Relaxed structures from a DFT study of these cases:
- the Ti-B pair (Ti on Cu's site and interstitial B) in Cu (Fm-3m); 108-site supercell
- Ti on Cu's site in Cu (Fm-3m); 108-site supercell
- interstitial B in Cu (Fm-3m); 108-site supercell

They can include metastable forms, forms that only their symmetry keeps from distorting, and reference structures, such as a clean host or a free molecule. Many lattices were held, and may come from another functional. Learned potentials proposed many of the starting structures, and made any amorphous part.

A supercell with Ti in place of Cu and interstitial B (1 B, 107 Cu and 1 Ti atoms), relaxed in r2SCAN:
109
Lattice="0 0 10.7158 10.7158 0 0 0 10.7158 0" pbc="T T T"
Cu 1.786 0 1.779
Cu 5.198 0 1.778
Cu 9.09 0 1.778
Cu 0.03 1.815 1.789
Cu 3.541 1.815 1.789
Cu 7.144 1.946 1.778
Cu 1.786 3.588 1.793
Cu 5.328 3.602 1.789
Cu 8.959 3.602 1.789
Cu 0.016 5.358 1.793
Cu 3.556 5.358 1.793
Cu 7.144 5.358 1.779
Cu 1.786 7.128 1.793
Cu 5.328 7.113 1.789
Cu 8.959 7.113 1.789
Cu 7.144 8.77 1.778
Cu 0.03 8.9 1.789
Cu 3.541 8.9 1.789
B 7.144 0 2.004
Cu 0.03 0 3.598
Cu 3.542 0 3.598
Cu 1.786 1.799 3.58
Cu 5.363 1.781 3.596
Cu 8.925 1.781 3.596
Cu 0.001 3.573 3.576
Cu 3.571 3.573 3.576
Cu 7.144 3.602 3.598
Cu 1.786 5.358 3.576
Cu 5.345 5.358 3.58
Cu 8.942 5.358 3.58
Cu 0.001 7.143 3.576
Cu 3.571 7.143 3.576
Cu 7.144 7.114 3.598
Cu 1.786 8.917 3.58
Cu 5.363 8.935 3.596
Cu 8.925 8.935 3.596
Cu 7.144 0 3.901
Cu 1.786 3.582 5.349
Cu 0.01 5.358 5.349
Cu 3.562 5.358 5.349
Cu 1.786 7.134 5.349
Cu 1.786 0 5.359
Cu 5.301 0 5.434
Cu 8.987 0 5.434
Cu 0.013 1.799 5.359
Cu 3.559 1.799 5.359
Cu 7.144 1.843 5.434
Cu 5.345 3.584 5.359
Cu 8.943 3.584 5.359
Cu 7.144 5.358 5.359
Cu 5.345 7.131 5.359
Cu 8.943 7.131 5.359
Cu 0.013 8.916 5.359
Cu 3.559 8.916 5.359
Cu 7.144 8.873 5.434
Cu 0.049 0 7.136
Cu 3.523 0 7.136
Cu 1.786 1.805 7.133
Cu 5.329 1.815 7.146
Cu 8.959 1.815 7.146
Cu 0.016 3.588 7.131
Cu 3.556 3.588 7.131
Cu 7.144 3.621 7.136
Cu 1.786 5.358 7.126
Cu 5.339 5.358 7.133
Cu 8.949 5.358 7.133
Cu 0.016 7.128 7.131
Cu 3.556 7.128 7.131
Cu 7.144 7.095 7.136
Cu 1.786 8.911 7.133
Cu 5.329 8.901 7.146
Cu 8.959 8.901 7.146
Cu 7.144 0 7.162
Cu 1.786 0 8.921
Cu 5.288 0 8.873
Cu 9 0 8.873
Cu 0.027 1.809 8.913
Cu 3.545 1.809 8.913
Cu 7.144 1.856 8.873
Cu 1.786 3.589 8.916
Cu 5.335 3.599 8.913
Cu 8.953 3.599 8.913
Cu 0.017 5.358 8.916
Cu 3.555 5.358 8.916
Cu 7.144 5.358 8.921
Cu 1.786 7.127 8.916
Cu 5.335 7.117 8.913
Cu 8.953 7.117 8.913
Cu 0.027 8.907 8.913
Cu 3.545 8.907 8.913
Cu 7.144 8.86 8.873
Ti 7.144 0 10.576
Cu 0.026 0 10.685
Cu 3.546 0 10.685
Cu 1.786 1.8 10.706
Cu 5.309 1.835 10.684
Cu 8.979 1.835 10.684
Cu 0.026 3.598 10.711
Cu 3.546 3.598 10.711
Cu 7.144 3.598 10.685
Cu 1.786 5.358 10.712
Cu 5.344 5.358 10.706
Cu 8.944 5.358 10.706
Cu 0.026 7.118 10.711
Cu 3.546 7.118 10.711
Cu 7.144 7.118 10.685
Cu 1.786 8.916 10.706
Cu 5.309 8.881 10.684
Cu 8.979 8.881 10.684

A supercell with Ti in place of Cu and interstitial B (1 B, 107 Cu and 1 Ti atoms), relaxed in r2SCAN:
109
Lattice="0 0 10.7158 10.7158 0 0 0 10.7158 0" pbc="T T T"
Cu 5.36 1.784 0.011
Ti 7.236 10.624 0.092
B 8.732 9.128 1.588
Cu 1.788 0.012 1.784
Cu 5.291 0.019 1.821
Cu 3.557 1.803 1.789
Cu 0.084 1.878 1.799
Cu 7.125 1.853 1.821
Cu 1.809 3.595 1.786
Cu 5.34 3.587 1.789
Cu 8.942 3.59 1.798
Cu 3.549 5.335 1.786
Cu 0.014 5.351 1.789
Cu 7.132 5.356 1.784
Cu 1.793 7.13 1.789
Cu 5.266 7.06 1.799
Cu 8.932 7.105 1.788
Cu 0.039 8.928 1.788
Cu 3.554 8.918 1.798
Cu 9.053 0.29 1.909
Cu 6.853 8.806 1.909
Cu 0.049 0.03 3.621
Cu 3.544 0.016 3.599
Cu 7.134 0.01 3.556
Cu 1.804 1.807 3.591
Cu 5.343 1.801 3.583
Cu 0.023 3.596 3.595
Cu 3.569 3.575 3.586
Cu 7.128 3.6 3.599
Cu 5.337 5.34 3.591
Cu 1.789 5.355 3.582
Cu 8.933 5.351 3.586
Cu 0.011 7.132 3.583
Cu 3.548 7.121 3.595
Cu 7.114 7.095 3.621
Cu 1.793 8.927 3.586
Cu 8.932 8.928 3.611
Cu 8.943 1.878 3.656
Cu 5.266 8.917 3.656
Cu 1.8 0.012 5.372
Cu 5.355 0.012 5.363
Cu 8.928 0.012 5.36
Cu 0.019 1.807 5.376
Cu 3.576 1.795 5.373
Cu 7.132 1.789 5.363
Cu 1.799 3.576 5.371
Cu 5.349 3.568 5.373
Cu 8.93 3.595 5.381
Cu 3.568 5.344 5.371
Cu 7.132 5.344 5.372
Cu 0.01 5.355 5.361
Cu 1.789 7.133 5.361
Cu 5.337 7.125 5.376
Cu 8.933 7.13 5.365
Cu 0.014 8.927 5.365
Cu 3.549 8.929 5.381
Cu 7.132 8.931 5.36
Cu 0.027 0.016 7.116
Cu 3.573 0.011 7.145
Cu 7.139 0.005 7.138
Cu 1.801 1.795 7.148
Cu 8.933 1.803 7.129
Cu 0.014 3.575 7.141
Cu 7.133 3.571 7.145
Cu 1.799 5.344 7.14
Cu 5.349 5.343 7.148
Cu 8.93 5.335 7.121
Cu 0.023 7.121 7.12
Cu 3.569 7.13 7.141
Cu 7.128 7.117 7.116
Cu 1.809 8.929 7.121
Cu 5.34 8.927 7.129
Cu 8.942 8.918 7.126
Cu 5.358 1.785 7.155
Cu 3.578 3.565 7.15
Cu 8.943 7.06 8.838
Cu 0.084 8.917 8.838
Cu 1.791 0.012 8.927
Cu 8.964 0.019 8.863
Cu 0.011 1.801 8.915
Cu 3.583 1.785 8.93
Cu 7.155 1.784 8.932
Cu 1.801 3.568 8.921
Cu 5.358 3.56 8.93
Cu 8.933 3.587 8.912
Cu 0.019 5.34 8.909
Cu 3.576 5.343 8.921
Cu 7.132 5.353 8.927
Cu 1.804 7.125 8.909
Cu 5.343 7.133 8.915
Cu 3.557 8.927 8.912
Cu 7.125 8.895 8.863
Cu 5.36 10.705 8.932
Cu 9.053 8.806 10.425
Cu 3.566 0.005 10.711
Cu 10.7 0.01 10.706
Cu 1.791 1.789 10.704
Cu 8.964 1.853 10.697
Cu 0.027 3.6 10.7
Cu 3.573 3.571 10.705
Cu 7.139 3.578 10.711
Cu 1.8 5.344 10.704
Cu 5.355 5.353 10.704
Cu 8.928 5.356 10.704
Cu 0.049 7.095 10.686
Cu 3.544 7.117 10.7
Cu 7.134 7.16 10.706
Cu 1.788 8.931 10.704
Cu 5.291 8.895 10.697

A supercell with Ti in place of Cu and interstitial B (1 B, 107 Cu and 1 Ti atoms), relaxed in r2SCAN:
109
Lattice="0 0 10.7158 10.7158 0 0 0 10.7158 0" pbc="T T T"
Ti 7.16 0 0.025
Cu 10.665 0 0.041
Cu 1.776 1.791 0.008
Cu 5.339 1.83 0.014
Cu 8.955 1.831 0.014
Cu 0.011 3.594 0.009
Cu 3.557 3.614 0.026
Cu 7.149 3.577 0.006
Cu 1.774 5.358 0.014
Cu 5.37 5.358 0.014
Cu 8.93 5.358 0.01
Cu 0.011 7.122 0.009
Cu 3.557 7.102 0.026
Cu 7.149 7.139 0.006
Cu 1.776 8.925 0.008
Cu 5.339 8.886 0.014
Cu 8.955 8.885 0.014
Cu 3.589 0 0.148
Cu 1.764 0 1.815
Cu 8.952 0 1.837
Cu 0.005 1.802 1.802
Cu 3.563 1.816 1.825
Cu 7.147 1.827 1.824
Cu 1.78 3.581 1.796
Cu 5.356 3.591 1.803
Cu 8.939 3.59 1.8
Cu 0.001 5.358 1.797
Cu 3.565 5.358 1.806
Cu 7.15 5.358 1.791
Cu 1.78 7.135 1.796
Cu 5.356 7.125 1.803
Cu 8.939 7.126 1.8
Cu 0.005 8.914 1.802
Cu 3.563 8.9 1.825
Cu 7.147 8.889 1.824
Cu 5.356 0 1.854
Cu 0.007 0 3.589
Cu 3.559 0 3.596
Cu 7.159 0 3.572
Cu 1.777 1.802 3.579
Cu 5.362 1.809 3.586
Cu 8.941 1.806 3.579
Cu 0.003 3.582 3.577
Cu 3.565 3.589 3.578
Cu 7.153 3.596 3.586
Cu 1.777 5.358 3.577
Cu 5.363 5.358 3.576
Cu 8.939 5.358 3.576
Cu 0.003 7.133 3.577
Cu 3.565 7.126 3.578
Cu 7.153 7.12 3.586
Cu 1.777 8.914 3.579
Cu 5.362 8.906 3.586
Cu 8.941 8.91 3.579
Cu 1.766 0 5.338
Cu 5.389 0 5.326
Cu 8.933 0 5.338
Cu 3.568 1.817 5.331
Cu 7.155 1.797 5.347
Cu 5.362 3.587 5.349
Cu 3.568 5.358 5.344
Cu 5.362 7.128 5.349
Cu 3.568 8.898 5.331
Cu 7.155 8.919 5.347
Cu 0.002 1.798 5.352
Cu 1.78 3.58 5.357
Cu 8.939 3.585 5.35
Cu 0.002 5.358 5.353
Cu 7.154 5.358 5.351
Cu 1.78 7.136 5.357
Cu 8.939 7.131 5.35
Cu 0.002 8.917 5.352
Cu 3.581 0 6.985
Cu 7.179 0 7.112
Cu 10.695 0 7.096
Cu 1.775 1.795 7.137
Cu 5.368 1.814 7.112
Cu 8.937 1.807 7.118
Cu 3.569 3.605 7.115
Cu 7.152 3.593 7.12
Cu 10.715 3.583 7.133
Cu 1.774 5.358 7.13
Cu 5.369 5.358 7.125
Cu 8.936 5.358 7.129
Cu 3.569 7.111 7.115
Cu 7.152 7.123 7.12
Cu 10.715 7.133 7.133
Cu 1.775 8.92 7.137
Cu 5.368 8.902 7.112
Cu 8.937 8.909 7.118
Cu 1.577 0 8.941
B 3.496 0 8.922
Cu 5.454 0 8.859
Cu 8.966 0 8.901
Cu 7.167 1.827 8.899
Cu 10.682 1.831 8.923
Cu 3.575 1.944 8.924
Cu 1.76 3.604 8.927
Cu 5.38 3.613 8.92
Cu 8.931 3.595 8.921
Cu 3.567 5.358 8.926
Cu 7.158 5.358 8.929
Cu 10.705 5.358 8.927
Cu 1.76 7.112 8.927
Cu 5.38 7.103 8.92
Cu 8.931 7.121 8.921
Cu 3.575 8.771 8.924
Cu 7.167 8.889 8.899
Cu 10.682 8.885 8.923
